Relaxed point defects in Dy2FeN3 (Immm)

Each is one defect in a periodic cell, named by the atoms that it adds and removes. Nearby atoms may have rearranged, and its site needn't be the most stable one. Unless it was free, the lattice is the bulk crystal's, which may come from another functional.

One interstitial N atom (Dy24Fe12N37, net moment 1.3 μB), relaxed in r2SCAN with the lattice free:
73
Lattice="-6.8006 7.3319 -0.0001 -8.5045 -1.835 -6.1014 -8.5043 -1.8349 6.1011" pbc="T T T"
Dy -10.297 0.134 -4.323
Dy -13.538 3.542 -4.323
N -9.158 -1.847 -4.19
N -11.918 1.838 -4.158
N -14.682 5.521 -4.187
N -17.023 -0.009 -1.981
N -13.619 0.008 -1.987
N -10.213 0.024 -1.989
N -6.81 0.031 -1.989
N -3.409 0.007 -1.985
N -17.025 3.644 -1.99
N -20.426 3.669 -1.985
N -13.621 3.652 -1.989
N -10.216 3.667 -1.988
N -6.812 3.684 -1.981
Dy -11.91 -1.839 -1.866
Dy -11.925 5.514 -1.865
Dy -15.311 -1.833 -1.828
Dy -8.517 -1.828 -1.79
Dy -18.729 1.828 -1.829
Dy -15.321 1.833 -1.842
Dy -11.918 1.838 -1.825
Dy -8.514 1.842 -1.841
Dy -5.106 1.847 -1.829
Dy -8.524 5.508 -1.828
N -17.02 -1.831 0.007
N -13.576 -1.816 -0.03
N -10.19 -1.832 -0.034
Fe -17.016 0.006 -0.028
Fe -13.586 0.019 -0.042
Fe -10.214 0.007 -0.025
Fe -6.827 0.013 -0.029
Fe -3.447 -0.001 -0.012
N -20.4 1.834 -0.025
N -17.009 1.836 -0.015
N -13.607 1.843 -0.018
N -10.228 1.832 -0.018
N -6.825 1.839 -0.015
N -3.435 1.841 -0.025
Fe -20.388 3.676 -0.012
Fe -17.008 3.662 -0.029
Fe -13.62 3.668 -0.024
Fe -10.249 3.656 -0.042
Fe -6.82 3.669 -0.028
N -13.645 5.507 -0.034
N -10.259 5.491 -0.03
N -6.816 5.506 0.006
Dy -11.885 -1.833 1.797
Dy -8.517 -1.828 1.805
Dy -15.215 -1.685 1.774
Dy -11.917 1.838 1.804
Dy -8.524 1.81 1.803
Dy -5.139 1.807 1.797
Dy -18.696 1.868 1.796
Dy -15.311 1.865 1.803
Dy -8.62 5.359 1.774
Dy -11.95 5.508 1.797
N -17.007 0.008 1.944
N -13.584 0.027 1.945
N -10.207 0 1.946
N -6.839 0.001 1.949
N -3.514 -0.001 1.93
N -10.25 3.648 1.945
N -20.323 3.676 1.93
N -16.997 3.674 1.948
N -13.628 3.675 1.946
N -6.829 3.667 1.944
N -8.517 -1.828 4.132
N -11.917 1.838 4.116
Dy -10.218 -0.007 4.269
Dy -13.617 3.682 4.269
Fe -8.518 -1.828 6.037
Fe -11.917 1.838 6.049
